Relaxed structures: P63/mmc TaS2(0001) on P6422 TaSi2(0001)

9 cells of TaS2(0001) on 4 of TaSi2(0001), with [2-1-10] along [11-20]; the film is strained by −4.3% and −4.3% in the plane and +3.1% along its normal. The learned potential PET-MAD placed the film on the substrate, for up to three pairs of terminations. DFT then relaxed up to 6 Å on each side of the interface, with the rest of the substrate held and the rest of the film rigid, and the same atoms of each slab alone.

The interface (36 S, 48 Si and 42 Ta atoms), relaxed in r2SCAN+rVV10:
126
Lattice="9.5344 0 0 -4.7672 8.2571 0 0 0 35.84" pbc="T T F"
Si 3.607 0.728 6.569
Si 8.374 0.728 6.569
Si -1.228 3.403 6.569
Si 3.539 3.403 6.569
Si 1.224 4.857 6.569
Si 5.991 4.857 6.569
Si -3.612 7.532 6.569
Si 1.155 7.532 6.569
Ta 1.193 2.064 6.676
Ta 5.96 2.064 6.676
Ta -1.191 6.193 6.676
Ta 3.577 6.193 6.676
Ta 2.383 0 8.769
Ta 7.15 0 8.769
Si -0.001 1.307 8.773
Si 4.766 1.307 8.773
Si 2.387 2.818 8.772
Si 7.154 2.818 8.772
Ta -0.001 4.128 8.769
Ta 4.766 4.128 8.769
Si -2.385 5.436 8.773
Si 2.382 5.436 8.773
Si 0.003 6.946 8.772
Si 4.77 6.946 8.772
Si 1.14 0.665 10.94
Si 5.907 0.665 10.94
Ta -1.192 2.064 10.936
Ta 3.575 2.064 10.936
Si 1.243 3.466 10.938
Si 6.01 3.466 10.938
Si -1.244 4.794 10.94
Si 3.523 4.794 10.94
Ta -3.576 6.193 10.936
Ta 1.192 6.193 10.936
Si -1.141 7.595 10.938
Si 3.626 7.595 10.938
Si 3.635 0.649 13.099
Si 8.4 0.648 13.117
Ta 1.176 2.064 13.124
Ta 5.976 2.068 13.128
Si -1.24 3.482 13.131
Si 3.508 3.485 13.099
Si 1.238 4.782 13.128
Si 6.026 4.788 13.127
Ta -1.196 6.196 13.143
Ta 3.573 6.192 13.134
Si -3.65 7.596 13.127
Si 1.131 7.601 13.118
Ta 2.392 0.004 15.283
Si -0.037 1.306 15.316
Si 4.758 1.296 15.256
Si 2.388 2.833 15.254
Si 7.19 2.821 15.333
Ta 4.754 4.112 15.28
Si 2.352 5.468 15.325
Si 0.026 6.935 15.336
Ta 2.404 8.244 15.302
Ta -0.027 4.162 15.365
Si -2.419 5.445 15.364
Si 4.78 6.95 15.362
Si 1.125 0.745 17.41
Si 5.897 0.747 17.407
Ta 3.572 2.06 17.384
Si 1.285 3.335 17.417
Si 5.994 3.368 17.441
Si 3.504 4.901 17.408
Si -1.134 7.524 17.45
Ta 8.336 2.049 17.607
Ta 1.204 6.225 17.623
Ta 5.933 6.205 17.586
Si -1.274 4.9 17.685
Si 3.604 7.555 17.663
S 3.58 2.05 19.824
S 5.222 4.824 19.797
S -2.774 7.503 19.812
S 6.848 2.044 19.882
S 0.309 2.084 19.894
S 1.916 4.855 19.871
S 0.444 7.491 19.878
S -1.178 4.8 19.976
S 3.57 7.572 19.992
Ta 1.969 1.126 21.423
Ta 5.18 1.133 21.44
Ta 3.583 3.917 21.418
Ta 6.734 3.894 21.523
Ta 5.18 6.626 21.535
Ta -1.204 6.653 21.53
Ta 8.353 1.128 21.599
Ta 0.409 3.886 21.564
Ta 1.997 6.629 21.578
S 3.572 2.06 22.997
S 0.443 2.04 23.129
S 6.724 2.051 23.113
S -1.198 4.809 23.136
S 2.026 4.779 23.123
S 5.146 4.788 23.097
S -2.778 7.582 23.093
S 0.392 7.586 23.105
S 3.601 7.537 23.167
S 0.417 0.209 26.067
S 3.595 0.209 26.067
S 6.773 0.209 26.067
S -1.172 2.961 26.067
S 2.006 2.961 26.067
S 5.184 2.961 26.067
S -2.761 5.713 26.067
S 0.417 5.713 26.067
S 3.595 5.713 26.067
Ta 2.005 1.125 27.662
Ta 5.183 1.125 27.662
Ta 8.361 1.125 27.662
Ta 0.415 3.877 27.662
Ta 3.594 3.877 27.662
Ta 6.772 3.877 27.662
Ta -1.174 6.629 27.662
Ta 2.004 6.629 27.662
Ta 5.183 6.629 27.662
S 0.415 0.207 29.267
S 3.593 0.207 29.267
S 6.771 0.207 29.267
S -1.174 2.959 29.267
S 2.004 2.959 29.267
S 5.182 2.959 29.267
S -2.763 5.712 29.267
S 0.415 5.712 29.267
S 3.593 5.712 29.267

The strained slab of P63/mmc TaS2(0001) alone (36 S and 18 Ta atoms), relaxed in r2SCAN+rVV10:
54
Lattice="9.5344 0 0 -4.7672 8.2571 0 0 0 23.04" pbc="T T F"
S 0.393 2.054 6.836
S 3.571 2.054 6.837
S 6.749 2.054 6.837
S -1.196 4.806 6.837
S 1.982 4.806 6.837
S 5.16 4.806 6.836
S -2.785 7.558 6.836
S 0.393 7.558 6.837
S 3.571 7.559 6.837
Ta 1.988 1.133 8.44
Ta 5.164 1.134 8.44
Ta 8.344 1.135 8.44
Ta 0.397 3.886 8.44
Ta 3.577 3.887 8.44
Ta 6.755 3.886 8.44
Ta -1.191 6.64 8.44
Ta 1.987 6.639 8.44
Ta 5.165 6.639 8.44
S 0.394 2.054 10.035
S 3.571 2.054 10.034
S 6.75 2.054 10.034
S -1.195 4.807 10.034
S 1.983 4.806 10.034
S 5.161 4.806 10.034
S -2.785 7.559 10.035
S 0.394 7.559 10.034
S 3.572 7.559 10.034
S 0.387 0.239 13.022
S 3.565 0.239 13.022
S 6.743 0.239 13.022
S -1.203 2.992 13.022
S 1.976 2.992 13.022
S 5.154 2.992 13.022
S -2.792 5.744 13.022
S 0.386 5.744 13.022
S 3.565 5.744 13.022
Ta 1.974 1.155 14.617
Ta 5.152 1.155 14.617
Ta 8.331 1.155 14.617
Ta 0.385 3.908 14.617
Ta 3.563 3.908 14.617
Ta 6.742 3.908 14.617
Ta -1.204 6.66 14.617
Ta 1.974 6.66 14.617
Ta 5.152 6.66 14.617
S 0.385 0.237 16.223
S 3.563 0.237 16.223
S 6.741 0.237 16.223
S -1.204 2.99 16.223
S 1.974 2.99 16.223
S 5.152 2.99 16.223
S -2.793 5.742 16.223
S 0.385 5.742 16.223
S 3.563 5.742 16.223
